Relaxed structures: Fm-3m PrH2(111) on F-43m GaP(111)B

4 cells of PrH2(111) on 4 of GaP(111)B, with [1-10] along [10-1]; the film is strained by −1.9% and −1.9% in the plane and +1.1% along its normal. The learned potential PET-MAD placed the film on the substrate, for up to three pairs of terminations. DFT then relaxed up to 6 Å on each side of the interface, with the rest of the substrate held and the rest of the film rigid, and the same atoms of each slab alone.

The interface (32 Ga, 32 H, 32 P and 16 Pr atoms), relaxed in r2SCAN+rVV10:
112
Lattice="7.6854 0 0 -3.8427 6.6558 0 0 0 51.2" pbc="T T F"
P 3.844 4.443 6.881
Ga 3.846 2.469 8.396
Ga -2.137 5.426 8.403
Ga 2.137 5.429 8.401
P 3.84 0.002 8.867
Ga 0.003 2.227 9.196
P 1.94 3.34 9.49
P 5.75 3.339 9.493
P 3.843 6.647 9.49
Ga 3.841 0.005 11.415
Ga -0.001 0.017 11.826
Ga -1.903 3.321 11.828
Ga 1.908 3.322 11.828
P 1.972 1.081 12.486
P 5.71 1.078 12.486
P 3.844 4.438 12.531
P 0.001 4.501 12.486
Ga 1.921 1.109 14.851
Ga 5.764 1.109 14.851
Ga 0 4.437 14.851
Ga 3.843 4.437 14.851
P 0 2.219 15.636
P 3.843 2.219 15.636
P -1.921 5.546 15.636
P 1.921 5.546 15.636
Ga 0 2.219 17.989
Ga 3.843 2.219 17.989
Ga -1.921 5.546 17.989
Ga 1.921 5.546 17.989
P 0 0 18.773
P 3.843 0 18.773
P -1.921 3.328 18.773
P 1.921 3.328 18.773
Ga 0 0 21.127
Ga 3.843 0 21.127
Ga -1.921 3.328 21.127
Ga 1.921 3.328 21.127
P 1.921 1.109 21.911
P 5.764 1.109 21.911
P 0 4.437 21.911
P 3.843 4.437 21.911
Ga 1.921 1.109 24.264
Ga 5.764 1.109 24.264
Ga 0 4.437 24.264
Ga 3.843 4.437 24.264
P 0 2.219 25.049
P 3.843 2.219 25.049
P -1.921 5.546 25.049
P 1.921 5.546 25.049
Ga -0.004 2.236 27.389
Ga -1.905 5.537 27.392
Ga 1.905 5.541 27.389
Ga 3.848 2.216 27.457
P 0 0.001 28.117
P -1.899 3.342 28.225
P 1.9 3.341 28.207
P 0 6.63 28.225
Ga 7.681 0.004 30.439
Ga -1.67 3.466 30.59
Ga 1.7 3.457 30.562
Ga 0.008 6.37 30.59
P 1.934 1.121 31.252
P 5.747 1.12 31.255
P 3.84 4.423 31.253
Pr -0.01 2.2 33.339
Pr -1.943 5.561 33.339
Pr 1.934 5.567 33.339
Pr 3.837 2.224 33.368
H 1.901 3.341 33.602
H -0.003 0.004 33.745
H -1.916 3.339 33.66
H -0.005 6.649 33.653
H -0.002 4.441 34.278
H 1.92 1.124 34.383
H 5.76 1.113 34.386
H 3.831 4.435 34.384
H -0.003 2.231 35.79
H 3.839 2.223 35.796
H -1.918 5.547 35.784
H 1.911 5.547 35.79
Pr 1.919 1.115 36.737
Pr 5.76 1.114 36.738
Pr -0.003 4.441 36.727
Pr 3.839 4.44 36.738
H 3.839 0 37.535
H 7.681 0.005 37.535
H -1.921 3.335 37.535
H 1.914 3.335 37.535
H 1.917 1.114 39.051
H 5.76 1.114 39.051
H -0.004 4.442 39.051
H 3.839 4.442 39.051
Pr -0.002 0.004 39.948
Pr 3.841 0.004 39.948
Pr -1.923 3.332 39.948
Pr 1.919 3.332 39.948
H -0.004 2.224 40.876
H 3.838 2.224 40.876
H -1.926 5.552 40.876
H 1.917 5.552 40.876
H 3.83 0.002 42.378
H 7.673 0.002 42.378
H 1.909 3.33 42.378
H 5.752 3.33 42.378
Pr -0.006 2.221 43.207
Pr 3.837 2.221 43.207
Pr -1.927 5.549 43.207
Pr 1.915 5.549 43.207
H 1.913 1.114 44.207
H 5.756 1.114 44.207
H -0.008 4.442 44.207
H 3.835 4.442 44.207

The strained slab of Fm-3m PrH2(111) alone (32 H and 16 Pr atoms), relaxed in r2SCAN+rVV10:
48
Lattice="7.6854 0 0 -3.8427 6.6558 0 0 0 25.6" pbc="T T F"
H 3.839 0.005 7.068
H 7.681 0.005 7.068
H 1.917 3.333 7.068
H 5.76 3.333 7.068
Pr -0.004 2.224 8.052
Pr 3.839 2.224 8.052
Pr -1.925 5.552 8.052
Pr 1.918 5.552 8.052
H 1.918 1.114 8.79
H 5.761 1.115 8.79
H -0.004 4.442 8.79
H 3.839 4.442 8.79
H -0.003 2.224 10.348
H 3.84 2.224 10.348
H -1.925 5.552 10.348
H 1.918 5.552 10.348
Pr 1.919 1.114 11.202
Pr 5.761 1.114 11.202
Pr -0.003 4.442 11.202
Pr 3.84 4.442 11.202
H -0.004 0.006 12.064
H 3.839 0.006 12.064
H -1.925 3.334 12.064
H 1.917 3.334 12.064
H 1.917 1.114 13.562
H 5.76 1.114 13.562
H -0.004 4.442 13.562
H 3.838 4.442 13.562
Pr -0.002 0.004 14.459
Pr 3.84 0.004 14.459
Pr -1.924 3.332 14.459
Pr 1.919 3.332 14.459
H -0.005 2.225 15.387
H 3.838 2.225 15.387
H -1.926 5.553 15.387
H 1.917 5.553 15.387
H 3.83 0.002 16.889
H 7.673 0.002 16.889
H 1.909 3.33 16.889
H 5.751 3.33 16.889
Pr -0.006 2.222 17.718
Pr 3.836 2.222 17.718
Pr -1.928 5.55 17.718
Pr 1.915 5.55 17.718
H 1.913 1.114 18.718
H 5.756 1.114 18.718
H -0.008 4.442 18.718
H 3.835 4.442 18.718

The interface (32 Ga, 32 H, 32 P and 16 Pr atoms), relaxed in r2SCAN+rVV10:
112
Lattice="7.6854 0 0 -3.8427 6.6558 0 0 0 50.4" pbc="T T F"
Ga 1.921 1.27 7.362
Ga 0.139 4.359 7.359
Ga 3.709 4.362 7.359
P -0.211 2.099 7.462
P 4.053 2.099 7.461
P -1.918 5.549 7.53
P 1.922 5.79 7.463
Ga -0.006 2.216 9.853
Ga 3.852 2.216 9.853
Ga -1.919 5.549 9.941
Ga 1.924 5.557 9.855
P 3.851 0.005 10.679
P 7.681 0.006 10.679
P 1.923 3.329 10.668
P 5.765 3.322 10.679
Ga 0 0 13.023
Ga 3.843 0 13.023
Ga -1.921 3.328 13.023
Ga 1.921 3.328 13.023
P 1.921 1.109 13.807
P 5.764 1.109 13.807
P 0 4.437 13.807
P 3.843 4.437 13.807
Ga 1.921 1.109 16.16
Ga 5.764 1.109 16.16
Ga 0 4.437 16.16
Ga 3.843 4.437 16.16
P 0 2.219 16.945
P 3.843 2.219 16.945
P -1.921 5.546 16.945
P 1.921 5.546 16.945
Ga 0 2.219 19.298
Ga 3.843 2.219 19.298
Ga -1.921 5.546 19.298
Ga 1.921 5.546 19.298
P 0 0 20.082
P 3.843 0 20.082
P -1.921 3.328 20.082
P 1.921 3.328 20.082
Ga 0 0 22.435
Ga 3.843 0 22.435
Ga -1.921 3.328 22.435
Ga 1.921 3.328 22.435
P 1.921 1.109 23.22
P 5.764 1.109 23.22
P 0 4.437 23.22
P 3.843 4.437 23.22
Ga 1.92 1.107 25.597
Ga 5.764 1.128 25.564
Ga -0.019 4.424 25.565
Ga 3.86 4.425 25.564
P 1.921 5.544 26.25
P -0.005 2.219 26.388
P 3.847 2.219 26.385
P -1.922 5.539 26.386
Ga 1.918 5.545 28.559
Ga -0.07 2.255 28.737
Ga 3.916 2.257 28.734
Ga -1.921 5.458 28.734
P 1.923 3.414 29.622
P 0.071 6.611 29.624
P 3.766 6.605 29.623
P 5.764 3.324 29.777
Ga 1.913 1.11 30.316
H 5.756 1.124 31.854
H -0.02 4.43 31.856
H 3.846 4.431 31.863
Pr 1.913 5.547 32.029
Pr -0.032 2.233 32.295
Pr 3.857 2.233 32.288
Pr -1.931 5.521 32.288
H 1.915 3.416 33.047
H 0.068 6.612 33.046
H 3.759 6.611 33.047
H 5.759 3.327 33.123
H 1.915 1.109 33.587
H 1.912 5.548 34.51
H -0.053 2.245 34.6
H 3.88 2.245 34.596
H -1.929 5.495 34.596
Pr 1.915 3.336 35.435
Pr -0.002 6.653 35.434
Pr 3.829 6.652 35.435
Pr 5.756 3.329 35.481
H 1.913 1.111 36.309
H 5.759 1.095 36.274
H 0.007 4.444 36.274
H 3.823 4.445 36.274
H 3.834 0 37.78
H 7.677 0 37.78
H 1.913 3.328 37.78
H 5.755 3.328 37.78
Pr 1.914 1.111 38.677
Pr 5.757 1.111 38.677
Pr -0.007 4.439 38.677
Pr 3.836 4.439 38.677
H -0.01 2.219 39.605
H 3.833 2.219 39.605
H -1.931 5.547 39.605
H 1.911 5.547 39.605
H 1.911 1.101 41.107
H 5.754 1.101 41.107
H -0.01 4.429 41.107
H 3.832 4.429 41.107
Pr -0.008 2.216 41.936
Pr 3.835 2.216 41.936
Pr -1.929 5.544 41.936
Pr 1.913 5.544 41.936
H 1.911 3.325 42.936
H 5.753 3.325 42.936
H -0.011 6.653 42.936
H 3.832 6.653 42.936
